Relaxed point defects in KNaS3 (Cmc21)

Each is one defect in a periodic cell, named by the atoms that it adds and removes. Nearby atoms may have rearranged, and its site needn't be the most stable one. Unless it was free, the lattice is the bulk crystal's, which may come from another functional.

P in place of one S atom (K10Na10PS29, charge +1), relaxed in r2SCAN+rVV10:
50
Lattice="-3.578 -4.4308 7.7956 -10.7339 4.4308 0 0 -8.8617 -7.7956" pbc="T T T"
S -3.556 -6.992 -6.485
Na -7.167 -5.28 -5.495
S -5.199 -7.381 -5.265
S -1.872 -7.329 -5.314
S -8.875 -2.875 -5.337
K -3.578 -4.951 -3.994
K -10.746 -5.136 -3.946
S -7.16 -6.259 -2.7
S -3.585 -1.881 -2.655
P -10.724 -2.087 -2.585
S -3.588 -10.731 -2.55
Na -3.65 -7.947 -1.842
Na -10.748 -7.994 -1.596
S -1.628 -5.853 -1.626
Na -7.09 -3.545 -1.616
S -9.101 -1.41 -1.604
S -5.489 -5.856 -1.527
S -8.818 -5.839 -1.515
S -5.251 -1.432 -1.496
Na -10.736 0.932 -1.455
S -12.66 -5.845 -1.388
S -1.941 -1.489 -1.44
S -5.216 -10.317 -1.32
K -7.198 -8.163 -0.052
K -3.573 -12.753 0.016
K -3.617 -3.782 0.011
K -10.672 -3.901 0.131
K -7.102 0.626 0.064
S -10.796 -6.995 1.243
S -3.564 -6.888 1.174
S -7.144 -2.488 1.273
S -10.749 1.834 1.282
Na -3.608 -9.708 1.622
S -5.223 -7.382 2.317
Na -7.148 -5.263 2.334
S -9.118 -7.361 2.408
S -12.656 -2.928 2.353
S -5.484 -2.942 2.437
Na -3.557 -0.856 2.371
S -9.068 1.45 2.449
S -1.677 -2.989 2.478
S -8.8 -2.912 2.455
Na -10.737 -0.842 2.485
K -10.726 -5 3.831
K -3.604 -5.09 3.904
K -7.133 -0.628 3.957
S -10.718 -1.927 5.207
Na -7.146 -3.566 6.279
S -12.386 -1.48 6.366
S -9.071 -1.472 6.388

P in place of one S atom (K10Na10PS29, charge -1), loosely relaxed in r2SCAN+rVV10:
50
Lattice="-3.578 -4.4308 7.7956 -10.7339 4.4308 0 0 -8.8617 -7.7956" pbc="T T T"
S -3.641 -7.047 -6.702
S -5.297 -7.396 -5.486
S -1.949 -7.391 -5.535
S -8.838 -2.96 -5.473
Na -7.176 -5.255 -5.384
K -3.623 -5.154 -3.922
K -10.779 -4.566 -3.582
S -3.624 -1.914 -2.753
Na -10.731 0.871 -2.772
S -3.554 -10.681 -2.563
S -7.159 -6.276 -2.583
Na -10.738 -7.977 -2.073
S -1.658 -6.165 -1.747
S -1.888 -1.536 -1.656
S -9.048 -1.625 -1.607
Na -3.591 -8.038 -1.472
S -5.229 -1.543 -1.477
S -5.239 -10.406 -1.357
S -8.818 -5.952 -1.36
S -5.483 -5.944 -1.38
Na -7.145 -3.613 -1.399
S -12.674 -5.984 -1.266
P -10.787 -0.82 -0.637
K -3.556 -12.903 -0.065
K -7.226 -8.307 -0.019
K -3.224 -3.883 -0.044
K -7.422 0.608 -0.029
K -10.709 -3.804 0.07
S -10.735 -7.117 1.111
S -3.618 -7.046 1.278
S -7.124 -2.541 1.252
Na -3.586 -9.849 1.641
S -10.68 2.052 1.625
Na -7.138 -5.31 2.236
Na -10.684 -0.842 2.242
Na -3.571 -0.841 2.298
S -9.09 -7.396 2.372
S -5.406 -2.965 2.371
S -5.279 -7.464 2.48
S -12.724 -3.051 2.495
S -8.734 -2.982 2.498
S -12.338 1.634 2.792
S -9.053 1.579 2.813
K -3.587 -4.968 3.787
K -10.749 -5.144 3.882
K -7.064 -0.652 3.909
S -10.705 -1.904 4.995
Na -7.2 -3.654 6.112
S -12.421 -1.527 6.109
S -9.091 -1.537 6.255

P in place of one S atom (K10Na10PS29, atomic moments summing to 0.5 μB), relaxed in r2SCAN+rVV10:
50
Lattice="-3.578 -4.4308 7.7956 -10.7339 4.4308 0 0 -8.8617 -7.7956" pbc="T T T"
S -3.617 -7.03 -6.652
S -5.282 -7.404 -5.456
S -1.933 -7.37 -5.468
Na -7.173 -5.277 -5.477
S -8.831 -2.932 -5.459
K -3.651 -5.11 -3.973
K -10.74 -4.801 -3.759
Na -10.749 0.877 -2.788
S -3.606 -1.931 -2.721
S -3.575 -10.679 -2.589
S -7.127 -6.3 -2.649
Na -10.757 -8.043 -1.808
S -1.66 -5.954 -1.693
S -9.099 -1.584 -1.675
S -1.874 -1.57 -1.622
Na -3.576 -8.011 -1.519
S -5.223 -1.535 -1.466
S -5.234 -10.378 -1.362
S -8.794 -5.949 -1.449
S -5.464 -5.937 -1.437
Na -7.114 -3.628 -1.42
S -12.671 -5.936 -1.338
P -10.74 -0.979 -0.584
K -3.58 -12.84 -0.062
K -7.196 -8.274 -0.028
K -3.402 -3.817 -0.001
K -7.332 0.577 -0.023
K -10.669 -3.982 0.112
S -10.733 -7.107 1.122
S -3.585 -6.995 1.288
S -7.146 -2.534 1.276
S -10.709 2.034 1.465
Na -3.591 -9.823 1.637
Na -7.119 -5.293 2.325
Na -3.583 -0.829 2.328
S -9.075 -7.382 2.359
S -5.456 -2.957 2.407
Na -10.712 -0.814 2.366
S -5.231 -7.457 2.476
S -12.675 -3.013 2.481
S -8.779 -2.963 2.495
S -1.63 -2.848 2.63
S -9.064 1.542 2.623
K -3.574 -4.936 3.822
K -10.703 -5.124 3.874
K -7.116 -0.631 3.93
S -10.737 -1.925 5.068
Na -7.183 -3.645 6.173
S -12.465 -1.583 6.181
S -9.117 -1.54 6.317
